Relaxed structures from a DFT study of N on B's site in BN (F-43m)

They can include metastable forms and reference structures, such as a clean host or a free molecule. Learned potentials proposed many of the starting structures, and made any amorphous part.

A periodic cell (B127N129, charge +2), relaxed in r2SCAN:
256
Lattice="-7.2192 7.2192 7.2192 7.2192 -7.2192 7.2192 7.2192 7.2192 -7.2192" pbc="T T T"
B 7.175 5.393 -5.393
B 5.393 7.175 -5.393
N 4.504 4.504 -4.504
N 8.114 4.527 -4.527
N 6.311 6.311 -4.51
N 4.526 8.114 -4.527
B 3.6 3.6 -3.6
B 7.208 3.607 -3.607
B 5.4 5.401 -3.593
B 3.606 7.208 -3.607
N 4.503 2.7 -2.7
N 8.117 2.712 -2.712
N 2.699 4.504 -2.7
N 6.311 4.509 -2.705
N 4.509 6.311 -2.705
N 2.712 8.118 -2.712
B 3.609 1.798 -1.798
B 7.216 1.805 -1.805
B 10.812 1.818 -1.818
B 1.797 3.609 -1.798
B 5.409 3.604 -1.798
B 9.017 3.615 -1.809
B 3.604 5.41 -1.798
B 7.215 5.414 -1.801
B 1.805 7.216 -1.805
B 5.413 7.216 -1.801
B 3.615 9.017 -1.809
B 1.818 10.813 -1.818
N 0.874 0.875 -0.875
N 4.51 0.9 -0.899
N 8.121 0.904 -0.904
N 11.729 0.908 -0.908
N 2.692 2.693 -0.895
N 6.315 2.706 -0.901
N 9.924 2.71 -0.908
N 0.899 4.51 -0.899
N 4.506 4.507 -0.898
N 8.119 4.513 -0.904
N 2.706 6.315 -0.901
N 6.315 6.315 -0.902
N 0.903 8.121 -0.904
N 4.512 8.12 -0.904
N 2.709 9.924 -0.908
N 0.907 11.729 -0.908
N -0.001 0 0
B 3.623 0 0
B 7.219 0 0
B 10.814 0 0
B 1.825 1.826 0.044
B 5.418 1.806 0.004
B 9.019 1.806 -0.003
B -0.001 3.623 0
B 3.612 3.612 0.011
B 7.219 3.61 0
B 1.805 5.419 0.004
B 5.413 5.414 0.003
B -0.001 7.219 0
B 3.609 7.219 0
B 1.805 9.02 -0.003
B -0.001 10.815 0
N 0.874 -0.875 0.875
N 4.51 -0.9 0.9
N 8.121 -0.904 0.904
N 11.729 -0.908 0.908
N -0.875 0.875 0.875
N 2.709 0.908 0.908
N 6.317 0.904 0.904
N 9.928 0.9 0.9
N 0.907 2.709 0.908
N 4.514 2.71 0.908
N 8.123 2.706 0.901
N -0.9 4.51 0.9
N 2.709 4.514 0.908
N 6.318 4.513 0.904
N 0.903 6.317 0.904
N 4.512 6.318 0.904
N -0.904 8.121 0.904
N 2.706 8.123 0.901
N 0.899 9.928 0.9
N -0.908 11.729 0.908
B 3.609 -1.798 1.798
B 7.216 -1.805 1.805
B 10.812 -1.819 1.819
B 1.825 0.044 1.826
B 5.418 0.003 1.806
B 9.019 -0.003 1.806
B 0.043 1.826 1.826
B 3.625 1.818 1.819
B 7.222 1.805 1.805
B 10.828 1.798 1.798
B -1.798 3.609 1.798
B 1.818 3.626 1.819
B 5.42 3.615 1.81
B 9.028 3.604 1.798
B 0.003 5.419 1.806
B 3.615 5.421 1.81
B 7.222 5.414 1.801
B -1.806 7.216 1.805
B 1.805 7.222 1.805
B 5.413 7.223 1.801
B -0.004 9.02 1.806
B 3.604 9.029 1.798
B -1.819 10.812 1.819
B 1.797 10.829 1.798
N 4.503 -2.7 2.7
N 8.117 -2.712 2.712
N 2.692 -0.895 2.693
N 6.315 -0.901 2.706
N 9.924 -0.908 2.71
N 0.907 0.908 2.709
N 4.514 0.908 2.71
N 8.123 0.901 2.706
N -0.896 2.693 2.693
N 2.714 2.715 2.715
N 6.32 2.712 2.712
N 9.934 2.7 2.7
N -2.701 4.504 2.7
N 0.907 4.514 2.71
N 4.519 4.519 2.715
N 8.126 4.509 2.705
N -0.901 6.315 2.706
N 2.712 6.321 2.712
N 6.319 6.32 2.709
N -2.713 8.118 2.712
N 0.9 8.123 2.706
N 4.509 8.127 2.705
N -0.908 9.924 2.71
N 2.699 9.934 2.7
B 3.6 -3.6 3.6
B 7.208 -3.607 3.607
B 1.797 -1.798 3.61
B 5.409 -1.798 3.604
B 9.017 -1.81 3.615
B -0.001 0 3.623
B 3.612 0.011 3.613
B 7.219 0 3.61
B -1.798 1.798 3.61
B 1.818 1.818 3.626
B 5.42 1.809 3.615
B 9.028 1.798 3.604
B -3.601 3.6 3.6
B 0.01 3.612 3.613
B 3.619 3.619 3.619
B 7.23 3.607 3.607
B -1.799 5.41 3.604
B 1.809 5.421 3.615
B 5.421 5.421 3.61
B -3.607 7.208 3.607
B -0.001 7.219 3.61
B 3.606 7.23 3.607
B -1.81 9.017 3.615
B 1.798 9.029 3.604
N 4.504 -4.505 4.505
N 8.114 -4.527 4.527
N 2.699 -2.7 4.504
N 6.311 -2.705 4.509
N 0.899 -0.9 4.51
N 4.506 -0.898 4.507
N 8.119 -0.904 4.513
N -0.9 0.9 4.51
N 2.709 0.908 4.514
N 6.318 0.904 4.513
N -2.701 2.7 4.504
N 0.907 2.71 4.514
N 4.519 2.715 4.519
N 8.126 2.705 4.509
N -4.505 4.504 4.505
N -0.899 4.507 4.507
N 2.715 4.519 4.519
N 6.324 4.527 4.527
N -2.706 6.311 4.509
N 0.904 6.318 4.513
N 4.526 6.324 4.527
N -4.527 8.114 4.527
N -0.905 8.12 4.513
N 2.704 8.127 4.509
B 7.175 -5.393 5.394
B 5.4 -3.593 5.401
B 3.604 -1.798 5.41
B 7.215 -1.801 5.414
B 1.805 0.003 5.419
B 5.413 0.003 5.414
B 0.003 1.806 5.419
B 3.615 1.809 5.421
B 7.222 1.801 5.414
B -1.799 3.604 5.41
B 1.809 3.615 5.421
B 5.421 3.61 5.421
B -3.594 5.401 5.401
B 0.002 5.414 5.414
B 3.609 5.421 5.421
B 7.263 5.393 5.394
B -5.394 7.175 5.394
B -1.801 7.216 5.414
B 1.8 7.223 5.414
B 5.393 7.263 5.394
N 6.311 -4.51 6.311
N 4.509 -2.705 6.312
N 2.706 -0.901 6.315
N 6.315 -0.902 6.316
N 0.903 0.904 6.317
N 4.512 0.904 6.319
N -0.901 2.706 6.315
N 2.712 2.712 6.321
N 6.319 2.709 6.32
N -2.706 4.509 6.312
N 0.904 4.513 6.319
N 4.526 4.527 6.324
N -4.511 6.311 6.311
N -0.902 6.315 6.316
N 2.708 6.32 6.32
N 6.344 6.344 6.345
B 5.393 -5.393 7.175
B 3.606 -3.607 7.208
B 1.805 -1.805 7.216
B 5.413 -1.801 7.216
B -0.001 0 7.219
B 3.609 0 7.219
B -1.806 1.805 7.216
B 1.805 1.805 7.222
B 5.413 1.801 7.223
B -3.607 3.607 7.208
B -0.001 3.61 7.219
B 3.606 3.607 7.23
B -5.394 5.393 7.175
B -1.801 5.414 7.216
B 1.8 5.414 7.223
B 5.393 5.393 7.263
N 4.526 -4.527 8.114
N 2.712 -2.712 8.118
N 0.903 -0.904 8.121
N 4.512 -0.904 8.12
N -0.904 0.904 8.121
N 2.706 0.901 8.123
N -2.713 2.712 8.118
N 0.9 2.706 8.123
N 4.509 2.705 8.127
N -4.527 4.527 8.114
N -0.905 4.513 8.12
N 2.704 4.509 8.127
B 3.615 -1.81 9.017
B 1.805 -0.003 9.02
B -0.004 1.806 9.02
B 3.604 1.798 9.029
B -1.81 3.615 9.017
B 1.798 3.604 9.029
N 2.709 -0.908 9.924
N 0.899 0.9 9.928
N -0.908 2.71 9.924
N 2.699 2.7 9.935
B 1.818 -1.819 10.813
B -0.001 0 10.815
B -1.819 1.818 10.813
B 1.797 1.798 10.829
N 0.907 -0.908 11.729
N -0.908 0.908 11.729

A periodic cell (B127N129, charge +1, net moment 1 μB), relaxed in r2SCAN:
256
Lattice="-7.2192 7.2192 7.2192 7.2192 -7.2192 7.2192 7.2192 7.2192 -7.2192" pbc="T T T"
B 5.388 7.245 -5.389
N 4.509 4.51 -4.509
N 6.314 6.325 -4.52
N 4.484 8.128 -4.484
B 3.604 3.606 -3.605
B 7.212 3.612 -3.612
B 5.407 5.414 -3.607
B 3.596 7.219 -3.597
N 4.507 2.703 -2.704
N 8.119 2.712 -2.713
N 2.701 4.504 -2.702
N 6.313 4.513 -2.709
N 4.508 6.314 -2.705
N 2.699 8.119 -2.7
B 7.218 1.806 -1.806
B 10.825 1.811 -1.805
B 1.797 3.605 -1.798
B 5.411 3.607 -1.803
B 9.02 3.613 -1.808
B 3.605 5.41 -1.801
B 7.216 5.415 -1.805
B 1.801 7.216 -1.801
B 5.413 7.217 -1.803
B 3.609 9.019 -1.803
B 1.816 10.811 -1.816
N 4.511 0.9 -0.902
N 8.121 0.904 -0.903
N 11.738 0.904 -0.894
N 2.69 2.688 -0.898
N 6.315 2.707 -0.903
N 9.923 2.71 -0.905
N 0.899 4.508 -0.899
N 4.506 4.506 -0.9
N 8.119 4.513 -0.905
N 2.705 6.314 -0.9
N 6.314 6.315 -0.903
N 0.9 8.12 -0.9
N 4.512 8.119 -0.902
N 2.709 9.921 -0.903
N 0.915 11.714 -0.916
B 7.22 0 0.001
B 10.827 0.002 0.003
B 1.807 1.804 0.033
B 5.416 1.805 0.001
B 9.022 1.806 -0.002
B -0.004 3.61 0.003
B 3.606 3.607 0.007
B 7.218 3.609 -0.002
B 1.803 5.414 0.002
B 5.412 5.413 0.001
B -0.001 7.218 0.001
B 3.609 7.217 0
B 1.805 9.019 -0.001
B 0.003 10.816 -0.004
N 4.511 -0.902 0.901
N 8.121 -0.904 0.904
N 11.738 -0.894 0.905
N 2.706 0.902 0.903
N 6.316 0.902 0.903
N 9.925 0.903 0.903
N 0.893 2.699 0.905
N 4.511 2.707 0.905
N 8.12 2.706 0.9
N -0.904 4.512 0.903
N 2.705 4.509 0.906
N 6.316 4.512 0.902
N 0.903 6.316 0.904
N 4.511 6.316 0.904
N -0.903 8.121 0.903
N 2.707 8.121 0.903
N 0.901 9.926 0.901
N -0.904 11.731 0.903
N -1.044 1.043 1.044
B 7.218 -1.807 1.806
B 10.825 -1.806 1.811
B 1.807 0.033 1.804
B 5.416 0.001 1.805
B 9.022 -0.002 1.806
B -0.027 1.83 1.83
B 3.616 1.812 1.812
B 7.22 1.803 1.803
B 10.814 1.813 1.813
B -1.814 3.623 1.813
B 1.804 3.612 1.811
B 5.416 3.611 1.806
B 9.021 3.609 1.8
B 0.001 5.415 1.806
B 3.611 5.416 1.808
B 7.219 5.413 1.8
B -1.804 7.217 1.803
B 1.805 7.219 1.806
B 5.413 7.22 1.802
B -0.002 9.021 1.805
B 3.607 9.025 1.802
B -1.813 10.821 1.812
B 1.802 10.827 1.799
B -0.034 12.63 1.804
N 4.507 -2.704 2.704
N 8.119 -2.713 2.713
N 2.69 -0.898 2.688
N 6.315 -0.903 2.707
N 9.923 -0.906 2.711
N 0.893 0.904 2.699
N 4.511 0.904 2.707
N 8.12 0.9 2.707
N -0.91 2.734 2.735
N 2.708 2.709 2.71
N 6.317 2.706 2.707
N 9.919 2.709 2.709
N -2.71 4.518 2.709
N 0.904 4.514 2.711
N 4.515 4.515 2.712
N 8.122 4.509 2.702
N -0.901 6.317 2.707
N 2.712 6.318 2.713
N 6.318 6.317 2.707
N -2.707 8.12 2.707
N 0.902 8.122 2.707
N 4.511 8.123 2.708
N -0.905 9.927 2.707
N 2.703 9.93 2.704
N 0.897 11.747 2.688
B 3.604 -3.605 3.606
B 7.212 -3.612 3.612
B 1.797 -1.798 3.606
B 5.411 -1.803 3.608
B 9.02 -1.809 3.613
B -0.004 0.002 3.611
B 3.606 0.006 3.607
B 7.218 -0.002 3.61
B -1.814 1.813 3.623
B 1.804 1.811 3.613
B 5.416 1.806 3.612
B 9.021 1.8 3.609
B -3.608 3.607 3.608
B -0.001 3.622 3.622
B 3.612 3.614 3.615
B 7.224 3.601 3.602
B -1.801 5.416 3.609
B 1.808 5.418 3.613
B 5.419 5.416 3.608
B -3.602 7.213 3.602
B 0.001 7.219 3.61
B 3.611 7.226 3.612
B -1.807 9.021 3.612
B 1.802 9.026 3.608
N 4.509 -4.51 4.51
N 2.701 -2.702 4.505
N 6.313 -2.71 4.513
N 0.899 -0.9 4.509
N 4.506 -0.901 4.506
N 8.119 -0.905 4.514
N -0.904 0.903 4.512
N 2.705 0.905 4.51
N 6.316 0.902 4.512
N -2.71 2.709 4.519
N 0.904 2.71 4.515
N 4.515 2.711 4.515
N 8.122 2.701 4.509
N -4.507 4.506 4.506
N -0.901 4.519 4.519
N 2.714 4.517 4.517
N 6.323 4.509 4.509
N -2.703 6.316 4.509
N 0.904 6.319 4.514
N 4.53 6.321 4.529
N -4.51 8.114 4.509
N -0.903 8.122 4.512
N 2.709 8.124 4.513
B 5.407 -3.607 5.414
B 3.605 -1.802 5.411
B 7.216 -1.805 5.415
B 1.803 0.002 5.414
B 5.412 0 5.413
B 0.001 1.806 5.416
B 3.611 1.807 5.416
B 7.219 1.8 5.414
B -1.801 3.609 5.416
B 1.808 3.613 5.418
B 5.419 3.608 5.416
B -3.593 5.402 5.403
B 0.002 5.417 5.418
B 3.613 5.421 5.421
B 7.256 5.376 5.376
B -5.377 7.181 5.376
B -1.801 7.218 5.414
B 1.804 7.221 5.415
B 5.415 7.252 5.411
B -3.609 9.018 5.416
N 6.314 -4.52 6.326
N 4.508 -2.705 6.314
N 2.705 -0.901 6.314
N 6.314 -0.903 6.316
N 0.903 0.904 6.317
N 4.511 0.903 6.316
N -0.901 2.706 6.317
N 2.712 2.712 6.319
N 6.318 2.707 6.318
N -2.703 4.509 6.316
N 0.904 4.513 6.319
N 4.53 4.528 6.321
N -4.496 6.303 6.303
N -0.902 6.318 6.319
N 2.71 6.319 6.32
N 6.393 6.304 6.305
N -6.306 8.045 6.305
N -7.094 7.093 7.093
B 5.388 -5.389 7.245
B 3.596 -3.598 7.219
B 1.801 -1.802 7.217
B 5.413 -1.804 7.218
B -0.001 0 7.218
B 3.609 0 7.218
B -1.804 1.803 7.218
B 1.805 1.806 7.22
B 5.413 1.802 7.22
B -3.602 3.601 7.214
B 0.001 3.609 7.219
B 3.611 3.612 7.226
B -5.377 5.376 7.181
B -1.801 5.413 7.218
B 1.804 5.415 7.222
B -3.598 7.215 7.215
B 5.415 5.411 7.253
N -6.306 6.304 8.045
N 4.484 -4.485 8.128
N 2.699 -2.7 8.119
N 0.9 -0.901 8.12
N 4.512 -0.902 8.119
N -0.903 0.902 8.122
N 2.707 0.902 8.121
N -2.707 2.706 8.121
N 0.902 2.707 8.123
N 4.511 2.707 8.124
N -4.51 4.509 8.114
N -0.903 4.512 8.122
N 2.709 4.513 8.125
B 3.609 -1.803 9.02
B 1.805 -0.001 9.019
B -0.002 1.805 9.021
B 3.607 1.802 9.025
B -1.807 3.611 9.021
B 1.802 3.607 9.027
B -3.609 5.416 9.018
N 2.709 -0.904 9.921
N 0.901 0.9 9.926
N -0.905 2.707 9.927
N 2.703 2.703 9.931
B 1.816 -1.817 10.811
B 0.003 -0.004 10.817
B -1.813 1.812 10.821
B 1.802 1.799 10.828
N 0.915 -0.916 11.715
N -0.904 0.902 11.731
N 0.897 2.688 11.748
B -0.034 1.804 12.63

A periodic cell (B127N129), relaxed in r2SCAN:
256
Lattice="-7.2192 7.2192 7.2192 7.2192 -7.2192 7.2192 7.2192 7.2192 -7.2192" pbc="T T T"
B 7.189 5.427 -5.422
B 5.41 7.284 -5.411
N 4.511 4.514 -4.512
N 6.315 6.328 -4.518
N 4.472 8.131 -4.473
B 3.608 3.61 -3.608
B 7.215 3.615 -3.614
B 5.412 5.423 -3.613
B 3.598 7.227 -3.598
N 4.51 2.706 -2.706
N 8.12 2.712 -2.713
N 2.703 4.506 -2.704
N 6.315 4.514 -2.71
N 4.508 6.316 -2.704
N 2.695 8.12 -2.696
B 7.219 1.806 -1.806
B 10.832 1.806 -1.795
B 1.798 3.604 -1.799
B 5.413 3.61 -1.806
B 9.023 3.611 -1.806
B 3.607 5.413 -1.804
B 7.218 5.415 -1.807
B 1.8 7.218 -1.801
B 5.413 7.219 -1.807
B 3.608 9.021 -1.802
B 1.812 10.813 -1.813
N 4.512 0.902 -0.903
N 8.121 0.903 -0.903
N 11.736 0.903 -0.89
N 2.69 2.688 -0.901
N 6.315 2.707 -0.904
N 9.923 2.71 -0.903
N 0.9 4.51 -0.901
N 4.506 4.506 -0.902
N 8.119 4.513 -0.904
N 2.705 6.315 -0.9
N 6.315 6.315 -0.903
N 0.899 8.12 -0.899
N 4.512 8.119 -0.901
N 2.71 9.919 -0.901
N 0.915 11.707 -0.916
B 7.22 0 0.001
B 10.834 0.004 0.004
B 1.791 1.797 0.029
B 5.415 1.805 0
B 9.025 1.805 0
B -0.005 3.603 0.004
B 3.603 3.604 0.003
B 7.219 3.609 -0.002
B 1.803 5.412 0.001
B 5.412 5.412 -0.001
B -0.001 7.217 0.001
B 3.609 7.217 0
B 1.805 9.02 0
B 0.004 10.821 -0.005
N 4.512 -0.903 0.902
N 8.121 -0.904 0.904
N 11.736 -0.891 0.904
N 2.702 0.901 0.901
N 6.316 0.901 0.902
N 9.924 0.904 0.905
N 0.89 2.701 0.904
N 4.509 2.705 0.902
N 8.119 2.706 0.9
N -0.905 4.513 0.905
N 2.704 4.508 0.904
N 6.315 4.511 0.901
N 0.903 6.316 0.904
N 4.511 6.315 0.903
N -0.902 8.122 0.902
N 2.707 8.12 0.904
N 0.902 9.925 0.902
N -0.902 11.735 0.901
N -1.039 1.037 1.038
B 7.219 -1.807 1.807
B 10.832 -1.796 1.806
B 1.791 0.029 1.798
B 5.415 -0.001 1.805
B 9.025 0 1.805
B -0.066 1.808 1.808
B 3.608 1.808 1.808
B 7.219 1.802 1.802
B 10.819 1.816 1.817
B -1.817 3.618 1.817
B 1.795 3.605 1.806
B 5.413 3.609 1.804
B 9.02 3.61 1.802
B -0.001 5.412 1.805
B 3.608 5.413 1.806
B 7.218 5.413 1.801
B -1.803 7.218 1.802
B 1.806 7.218 1.807
B 5.413 7.218 1.804
B 0 9.023 1.805
B 3.609 9.022 1.805
B -1.809 10.829 1.808
B 1.806 10.827 1.801
N 4.51 -2.707 2.707
N 8.12 -2.713 2.712
N 2.69 -0.901 2.688
N 6.315 -0.904 2.708
N 9.923 -0.904 2.71
N 0.89 0.903 2.702
N 4.509 0.902 2.706
N 8.119 0.9 2.707
N -0.913 2.746 2.746
N 2.704 2.707 2.707
N 6.315 2.702 2.702
N 9.914 2.712 2.713
N -2.714 4.523 2.713
N 0.902 4.515 2.71
N 4.512 4.512 2.708
N 8.12 4.508 2.701
N -0.901 6.318 2.707
N 2.712 6.317 2.712
N 6.316 6.316 2.706
N -2.703 8.122 2.702
N 0.903 8.122 2.708
N 4.513 8.121 2.71
N -0.903 9.929 2.706
N 2.706 9.927 2.707
N 0.9 11.747 2.688
B 3.608 -3.609 3.611
B 7.215 -3.615 3.616
B 1.798 -1.799 3.605
B 5.413 -1.806 3.61
B 9.023 -1.807 3.611
B -0.005 0.004 3.604
B 3.603 0.003 3.605
B 7.219 -0.002 3.609
B -1.817 1.816 3.619
B 1.795 1.806 3.606
B 5.413 1.803 3.609
B 9.02 1.802 3.611
B -3.611 3.61 3.611
B -0.009 3.62 3.621
B 3.608 3.61 3.611
B 7.221 3.598 3.598
B -1.803 5.417 3.611
B 1.805 5.415 3.611
B 5.418 5.412 3.608
B -3.599 7.217 3.598
B 0.001 7.218 3.609
B 3.614 7.222 3.616
B -1.804 9.024 3.609
B 1.805 9.024 3.61
N 4.511 -4.512 4.514
N 2.703 -2.705 4.507
N 6.315 -2.711 4.515
N 0.9 -0.901 4.511
N 4.506 -0.902 4.507
N 8.119 -0.905 4.513
N -0.905 0.904 4.513
N 2.704 0.903 4.509
N 6.315 0.901 4.511
N -2.714 2.712 4.523
N 0.902 2.71 4.515
N 4.512 2.708 4.513
N 8.12 2.7 4.509
N -4.509 4.508 4.509
N -0.902 4.523 4.524
N 2.712 4.515 4.515
N 6.321 4.496 4.497
N -2.701 6.318 4.509
N 0.903 6.318 4.513
N 4.53 6.318 4.528
N -4.498 8.116 4.497
N -0.902 8.123 4.511
N 2.71 8.122 4.515
B 7.189 -5.422 5.427
B 5.413 -3.614 5.424
B 3.607 -1.805 5.413
B 7.218 -1.807 5.416
B 1.803 0 5.413
B 5.412 -0.001 5.413
B -0.001 1.805 5.413
B 3.608 1.805 5.413
B 7.218 1.801 5.414
B -1.803 3.61 5.417
B 1.805 3.611 5.415
B 5.418 3.608 5.413
B -3.595 5.406 5.406
B 0 5.418 5.418
B 3.614 5.42 5.42
B 7.244 5.372 5.372
B -5.373 7.193 5.372
B -1.802 7.219 5.414
B 1.806 7.219 5.416
B 5.421 7.248 5.427
B -3.609 9.019 5.413
N 6.315 -4.518 6.329
N 4.508 -2.705 6.316
N 2.705 -0.901 6.315
N 6.315 -0.903 6.316
N 0.903 0.903 6.317
N 4.511 0.903 6.316
N -0.901 2.706 6.318
N 2.712 2.712 6.317
N 6.316 2.706 6.317
N -2.701 4.508 6.318
N 0.903 4.513 6.319
N 4.53 4.528 6.318
N -4.489 6.303 6.304
N -0.902 6.319 6.32
N 2.708 6.318 6.318
N 6.394 6.289 6.289
N -6.29 8.043 6.289
N -6.957 6.956 6.956
B 3.598 -3.599 7.227
B 1.8 -1.802 7.219
B 5.413 -1.807 7.219
B -0.001 0 7.218
B 3.609 -0.001 7.218
B -1.803 1.802 7.218
B 1.806 1.806 7.218
B 5.413 1.803 7.219
B -3.599 3.598 7.217
B 0.001 3.609 7.219
B 3.614 3.615 7.223
B -5.373 5.372 7.194
B -1.802 5.413 7.22
B 1.806 5.415 7.22
B 5.421 5.427 7.249
B -3.603 7.214 7.214
B 5.41 -5.411 7.284
N -6.29 6.289 8.043
N 4.472 -4.473 8.131
N 2.695 -2.696 8.12
N 0.899 -0.9 8.12
N 4.512 -0.901 8.12
N -0.902 0.901 8.122
N 2.707 0.903 8.121
N -2.703 2.702 8.122
N 0.903 2.707 8.122
N 4.513 2.709 8.122
N -4.498 4.496 8.116
N -0.902 4.511 8.123
N 2.71 4.514 8.123
B 3.608 -1.802 9.022
B 1.805 0 9.02
B 0 1.805 9.023
B 3.609 1.805 9.023
B -1.804 3.609 9.024
B 1.805 3.61 9.025
B -3.609 5.412 9.02
N 2.71 -0.902 9.92
N 0.902 0.902 9.926
N -0.903 2.705 9.929
N 2.706 2.706 9.928
B 1.812 -1.813 10.813
B 0.004 -0.005 10.821
B -1.809 1.808 10.829
B 1.806 1.8 10.827
N 0.915 -0.916 11.708
N -0.902 0.901 11.736
N 0.9 2.688 11.747
